Relaxed point defects in Cu2HgGeTeSe3 (Cm)

Each is one defect in a periodic cell, named by the atoms that it adds and removes. Nearby atoms may have rearranged, and its site needn't be the most stable one. Unless it was free, the lattice is the bulk crystal's, which may come from another functional.

One Se vacancy (Cu12Ge6Hg6Se17Te6), relaxed in r2SCAN+rVV10:
47
Lattice="-4.0858 -8.2823 5.6109 4.0858 -8.2823 -5.6109 12.4646 4.1412 0.002" pbc="T T T"
Hg 6.09 -6.477 -4.53
Se 14.461 -6.055 -4.381
Se 10.339 -6.382 -4.296
Ge 6.118 -4.209 -2.925
Ge 14.486 -4.163 -2.855
Ge 10.148 -8.307 -2.815
Hg 2.111 -4.145 -2.801
Hg 10.382 -4.067 -2.805
Te 4.255 -8.279 -1.604
Se 8.177 -8.265 -1.535
Se 4.258 -12.438 -1.35
Se 12.607 -4.222 -1.338
Se 4.293 -4.116 -1.301
Se 8.399 -0.008 -1.346
Te 12.248 -8.34 -1.231
Te 8.111 -4.131 -1.223
Te 12.269 -0.061 -1.247
Cu 4.447 -14.482 -0.187
Cu 12.093 -10.65 -0.229
Cu 4.152 -10.344 -0.093
Cu 8.268 -10.132 -0.063
Cu 8.342 -6.407 -0.053
Cu 4.192 -6.221 -0.12
Cu 0.034 -6.399 0.018
Cu 8.301 1.946 0.037
Cu 0.054 -10.301 0.081
Cu 0.063 -2.092 0.141
Cu 8.336 -1.932 0.076
Cu 4.09 -2.247 0.196
Se 2.136 -10.517 1.226
Se 6.203 -10.186 1.209
Se 6.242 -6.413 1.193
Se 2.129 -6.096 1.164
Se 10.388 -6.089 1.219
Se 10.41 -2.26 1.236
Se 10.28 -10.516 1.259
Se 6.234 -1.907 1.259
Se 2.059 -2.173 1.411
Hg 2.12 -8.26 2.712
Ge 6.167 -8.295 2.709
Ge 2.022 -4.168 2.664
Hg 6.189 -4.196 2.696
Ge 10.297 -4.18 2.7
Hg 10.417 0.011 2.758
Se 8.44 -4.333 4.238
Te -0.147 -8.398 4.366
Te 3.993 -4.141 4.376

Sb in place of one Te atom (Cu12Ge6Hg6SbSe18Te5, atomic moments summing to 0.7 μB), loosely relaxed in r2SCAN+rVV10:
48
Lattice="4.0858 -8.2823 -5.6109 4.2239 -8.2823 5.6123 -8.3097 -8.2823 -0.0013" pbc="T T T"
Se -2.121 -14.324 -4.411
Se 2.032 -10.143 -4.391
Ge -2.204 -12.416 -2.947
Hg 2.002 -12.379 -2.927
Ge 1.997 -8.241 -2.857
Hg -2.311 -16.538 -2.802
Se 0.076 -16.598 -1.423
Se -4.066 -12.456 -1.403
Se 4.227 -12.438 -1.393
Se 0.06 -8.306 -1.408
Te -0.222 -20.728 -1.273
Te 3.952 -16.57 -1.284
Te -0.219 -12.439 -1.274
Te -4.357 -8.3 -1.259
Te -0.218 -4.143 -1.26
Sb 3.945 -8.286 -1.109
Cu 0.042 -22.922 -0.007
Cu 4.205 -18.762 -0.005
Cu 0.046 -18.526 -0.024
Cu 0.038 -14.658 -0.04
Cu 4.172 -14.382 0.019
Cu -4.117 -10.512 -0.003
Cu 4.246 -10.525 0.03
Cu 0.037 -10.244 -0.003
Cu 0.038 -6.363 -0.019
Cu -4.128 -6.114 0.036
Cu 0.025 -1.963 0.032
Cu -4.081 -14.327 0.065
Se 2.117 -18.79 1.182
Se -2.005 -18.471 1.226
Se -2.001 -14.651 1.216
Se 6.261 -14.659 1.184
Se 2.083 -14.309 1.191
Se -6.185 -10.482 1.192
Se 2.131 -10.513 1.176
Se -2.04 -10.18 1.198
Se -2.032 -6.366 1.199
Se 2.105 -6.016 1.191
Ge -2.141 -16.561 2.708
Hg 2.086 -16.543 2.692
Hg 6.222 -12.457 2.705
Hg -2.05 -12.379 2.743
Ge 1.997 -12.409 2.694
Ge -2.153 -8.268 2.686
Hg 2.1 -8.267 2.69
Ge 2.007 -4.097 2.675
Se -4.002 -16.595 4.231
Se 0.157 -12.456 4.259

Sb in place of one Te atom (Cu24Ge12Hg12SbSe36Te11, charge -1), relaxed in r2SCAN+rVV10:
96
Lattice="-12.5336 0 -5.6136 -0.1381 8.2823 -11.2232 -0.1381 -8.2823 -11.2232" pbc="T T T"
Hg -10.909 -0.027 -25.228
Se -8.514 -0.003 -23.847
Te -4.618 0.003 -23.716
Cu -12.671 -2.228 -22.462
Cu -8.571 -1.948 -22.461
Cu -8.569 1.949 -22.469
Cu -12.688 2.219 -22.446
Se -6.515 -2.247 -21.241
Se -10.628 -1.915 -21.216
Se -10.63 1.907 -21.228
Se -6.517 2.244 -21.236
Hg -10.613 -4.148 -19.712
Ge -10.725 -0.001 -19.74
Hg -6.46 -0.006 -19.727
Ge -2.331 0.002 -19.662
Hg -10.618 4.133 -19.714
Se -8.404 -4.159 -18.185
Se -12.586 -0.001 -18.214
Se -4.278 -0.001 -18.214
Se -8.407 4.147 -18.189
Te -4.538 -4.132 -18.106
Te -8.712 0 -18.102
Te -4.541 4.146 -18.109
Sb -0.432 0 -17.924
Cu -12.652 -6.334 -16.809
Cu -8.507 -6.105 -16.806
Cu -8.481 -2.192 -16.836
Cu -12.663 -1.955 -16.842
Cu -4.304 -1.94 -16.827
Cu -4.32 1.949 -16.836
Cu -12.659 1.957 -16.848
Cu -8.503 2.187 -16.832
Cu -8.494 6.098 -16.823
Cu -12.663 6.325 -16.802
Se -2.233 -2.272 -15.651
Se -6.422 -6.392 -15.63
Se -10.58 -6.048 -15.61
Se -10.583 -2.237 -15.646
Se -6.41 -1.896 -15.628
Se -6.423 1.896 -15.639
Se -10.589 2.234 -15.632
Se -2.248 2.27 -15.637
Se -10.576 6.033 -15.634
Se -6.421 6.385 -15.62
Ge -10.659 -4.141 -14.152
Hg -2.237 -0.01 -14.182
Hg -6.401 -4.146 -14.126
Ge -2.369 -4.136 -14.114
Hg -10.551 -0.01 -14.136
Ge -6.497 0.004 -14.134
Ge -10.665 4.142 -14.149
Hg -6.401 4.129 -14.122
Ge -2.373 4.145 -14.115
Se -4.216 -4.153 -12.563
Se -12.5 -4.122 -12.598
Se -8.348 -0.001 -12.591
Se -12.501 4.098 -12.591
Se -4.216 4.153 -12.561
Te -0.336 -4.151 -12.491
Te -8.65 -4.134 -12.505
Te -4.468 0.007 -12.509
Te -8.654 4.142 -12.5
Te -0.34 4.155 -12.491
Cu -4.29 -6.108 -11.198
Cu -12.584 -2.181 -11.22
Cu -4.277 -2.179 -11.224
Cu -8.439 -1.955 -11.224
Cu -8.434 1.957 -11.229
Cu -12.589 2.162 -11.185
Cu -4.281 2.184 -11.219
Cu -4.286 6.111 -11.199
Se -2.218 -6.417 -10.019
Se -6.367 -2.242 -10.02
Se -10.518 -1.9 -10.005
Se -2.208 -1.901 -10.007
Se -10.513 1.893 -10.008
Se -2.207 1.902 -10.016
Se -6.367 2.242 -10.012
Se -2.22 6.414 -10.007
Hg -2.158 -4.194 -8.534
Ge -6.428 -4.141 -8.517
Ge -10.587 -0.004 -8.508
Hg -6.328 -0.005 -8.511
Ge -2.278 0.004 -8.522
Ge -6.425 4.143 -8.514
Hg -2.152 4.179 -8.531
Se -12.43 -0.006 -6.962
Se -4.126 0 -6.979
Te -8.568 0.002 -6.871
Te -0.261 0.003 -6.881
Cu -4.206 -1.954 -5.61
Cu -4.203 1.958 -5.618
Se -2.137 -2.243 -4.405
Se -2.145 2.242 -4.39
Ge -6.37 -0.001 -2.894
Hg -2.088 -0.006 -2.898

Sb in place of one Te atom (Cu24Ge12Hg12SbSe36Te11, charge +1), relaxed in r2SCAN+rVV10:
96
Lattice="-12.5336 0 -5.6136 -0.1381 8.2823 -11.2232 -0.1381 -8.2823 -11.2232" pbc="T T T"
Hg -10.912 0.018 -25.254
Se -8.522 0.002 -23.856
Te -4.636 0.008 -23.745
Cu -8.574 -1.939 -22.472
Cu -8.557 1.943 -22.47
Cu -12.672 -2.255 -22.364
Cu -12.658 2.236 -22.357
Se -6.517 -2.234 -21.266
Se -10.622 -1.876 -21.23
Se -10.604 1.928 -21.2
Se -6.503 2.252 -21.249
Hg -6.482 0.005 -19.757
Hg -10.644 -4.167 -19.738
Ge -10.73 0.022 -19.721
Ge -2.364 -0.035 -19.674
Hg -10.625 4.198 -19.71
Se -8.433 -4.133 -18.22
Se -12.597 0.005 -18.209
Se -4.302 -0.002 -18.223
Se -8.425 4.14 -18.202
Te -4.574 -4.134 -18.113
Te -8.71 0.001 -18.097
Te -4.563 4.144 -18.114
Sb -0.423 0.002 -17.899
Cu -12.663 -6.322 -16.826
Cu -8.507 -6.089 -16.85
Cu -8.502 -2.192 -16.836
Cu -12.661 -1.952 -16.845
Cu -4.345 -1.948 -16.843
Cu -12.661 1.959 -16.841
Cu -4.343 1.951 -16.849
Cu -8.506 2.184 -16.836
Cu -8.505 6.1 -16.842
Cu -12.661 6.333 -16.835
Se -6.437 -6.377 -15.657
Se -10.583 -6.048 -15.642
Se -2.274 -2.254 -15.634
Se -10.596 -2.242 -15.64
Se -6.432 -1.9 -15.628
Se -6.431 1.896 -15.64
Se -10.593 2.25 -15.637
Se -2.273 2.259 -15.64
Se -10.586 6.066 -15.641
Se -6.433 6.393 -15.644
Ge -10.671 -4.148 -14.154
Ge -10.665 4.164 -14.163
Ge -2.378 -4.157 -14.127
Hg -6.422 -4.148 -14.134
Hg -10.564 0.005 -14.131
Ge -6.513 0.004 -14.138
Hg -2.263 0.009 -14.148
Hg -6.408 4.141 -14.136
Ge -2.365 4.154 -14.128
Se -12.525 -4.169 -12.609
Se -4.221 -4.151 -12.582
Se -8.363 -0.002 -12.599
Se -12.529 4.169 -12.621
Se -4.218 4.151 -12.59
Te -8.661 -4.141 -12.499
Te -0.34 -4.138 -12.498
Te -4.492 0.003 -12.507
Te -8.66 4.148 -12.507
Te -0.34 4.148 -12.498
Cu -4.276 -6.106 -11.224
Cu -12.591 -2.196 -11.239
Cu -4.278 -2.185 -11.234
Cu -8.436 -1.956 -11.229
Cu -8.435 1.956 -11.236
Cu -4.283 2.187 -11.232
Cu -4.288 6.113 -11.227
Se -2.214 -6.425 -10
Se -6.367 -2.243 -10.034
Se -10.525 -1.886 -10.034
Se -2.212 -1.901 -10.023
Se -10.528 1.908 -10.047
Se -2.215 1.892 -10.033
Se -6.369 2.249 -10.035
Se -2.225 6.394 -10.03
Hg -2.212 4.145 -8.558
Hg -2.204 -4.159 -8.544
Ge -6.441 -4.131 -8.528
Ge -10.606 0.01 -8.533
Hg -6.338 -0.001 -8.536
Ge -2.293 0 -8.529
Ge -6.446 4.147 -8.544
Se -12.452 0.007 -6.987
Se -4.143 -0.003 -6.995
Te -8.577 0.005 -6.902
Te -0.279 0.003 -6.894
Cu -4.211 -1.954 -5.618
Cu -4.208 1.954 -5.626
Cu -0.071 2.203 -5.623
Se -2.141 -2.244 -4.423
Se -2.148 2.243 -4.413
Ge -6.392 0.01 -2.926
Hg -2.112 -0.014 -2.915

As in place of one Se atom (AsCu12Ge6Hg6Se17Te6, charge -1), loosely relaxed in r2SCAN+rVV10:
48
Lattice="4.0858 -8.2823 -5.6109 4.2239 -8.2823 5.6123 -8.3097 -8.2823 -0.0013" pbc="T T T"
As -2.126 -14.277 -4.564
Se 2.024 -10.178 -4.392
Hg -2.125 -16.272 -3.017
Ge -2.232 -12.485 -2.978
Hg 1.998 -12.409 -2.858
Ge 1.955 -8.273 -2.897
Se 0.06 -16.628 -1.365
Se 4.244 -12.47 -1.379
Se 0.089 -8.309 -1.369
Te -0.239 -20.754 -1.279
Te 3.952 -16.589 -1.266
Se -4.041 -12.428 -1.345
Te -0.248 -12.427 -1.259
Te -4.357 -8.278 -1.274
Te 3.975 -8.323 -1.266
Te -0.216 -4.147 -1.278
Cu 0.037 -22.938 0.007
Cu 4.19 -18.793 0
Cu 0.035 -18.578 0.016
Cu 0.025 -14.648 -0.035
Cu -4.1 -14.407 -0.002
Cu 4.17 -14.406 0.037
Cu -4.149 -10.463 0.019
Cu 4.217 -10.514 -0.005
Cu 0.01 -10.246 0.039
Cu 0.067 -6.344 -0.009
Cu 0.019 -1.97 0.029
Cu -4.092 -6.111 0.092
Se 2.116 -18.783 1.219
Se -2.045 -18.475 1.215
Se -2.032 -14.653 1.212
Se 6.261 -14.658 1.21
Se 2.079 -14.312 1.205
Se -6.22 -10.454 1.237
Se 2.124 -10.499 1.177
Se -2.073 -10.176 1.225
Se -1.997 -6.379 1.219
Se 2.126 -6.01 1.19
Ge -2.151 -16.561 2.698
Hg 2.102 -16.554 2.708
Ge 1.993 -12.395 2.682
Ge -2.171 -8.275 2.725
Hg 2.079 -8.245 2.681
Ge 2 -4.093 2.668
Hg -2.013 -20.703 2.768
Hg -2.055 -12.405 2.753
Se -4.024 -16.609 4.215
Se 0.169 -12.482 4.259

One Te vacancy (Cu12Ge6Hg6Se18Te5), relaxed in r2SCAN+rVV10:
47
Lattice="-4.0858 -8.2823 5.6109 4.0858 -8.2823 -5.6109 12.4646 4.1412 0.002" pbc="T T T"
Se 10.337 -6.394 -4.398
Se 14.532 -6.001 -4.443
Se 6.193 -6.178 -4.21
Ge 6.164 -4.18 -2.966
Ge 2.205 -8.252 -2.893
Ge 10.205 -8.283 -2.862
Hg 10.425 -4.186 -2.865
Se 8.252 -8.264 -1.527
Se 4.278 -12.441 -1.405
Se 4.289 -4.113 -1.403
Se 12.702 -4.125 -1.437
Se 8.458 -0.001 -1.362
Te 12.305 -8.293 -1.29
Te 8.156 -4.129 -1.268
Te 12.37 0.035 -1.278
Hg 4.428 -8.283 -1.195
Cu 0.111 -10.212 -0.07
Cu 8.4 -10.148 -0.108
Cu 8.45 -6.395 -0.085
Cu 0.099 -6.335 -0.053
Cu 0.147 -14.595 0.045
Cu 8.376 -1.949 0.036
Cu 8.339 1.95 0.014
Cu 4.103 -14.355 0.073
Cu 4.337 -10.648 0.14
Cu 4.334 -5.907 0.144
Cu 4.098 -2.199 0.076
Cu 0.137 -1.939 0.063
Se 10.444 -10.525 1.129
Se 2.173 -10.499 1.168
Se 6.364 -10.174 1.224
Se 6.371 -6.375 1.21
Se 2.173 -6.06 1.175
Se 10.484 -6.035 1.163
Se 10.479 -2.23 1.193
Se 6.256 -1.878 1.201
Se 2.107 -2.091 1.407
Hg 10.477 -8.321 2.625
Ge 2.063 -4.093 2.643
Hg 2.144 -8.285 2.713
Ge 6.238 -8.267 2.726
Hg 6.333 -4.081 2.744
Ge 10.393 -4.139 2.683
Hg 10.429 0.063 2.659
Se 8.552 -4.135 4.241
Te 4.06 -4.14 4.335
Te -0.081 -8.279 4.359
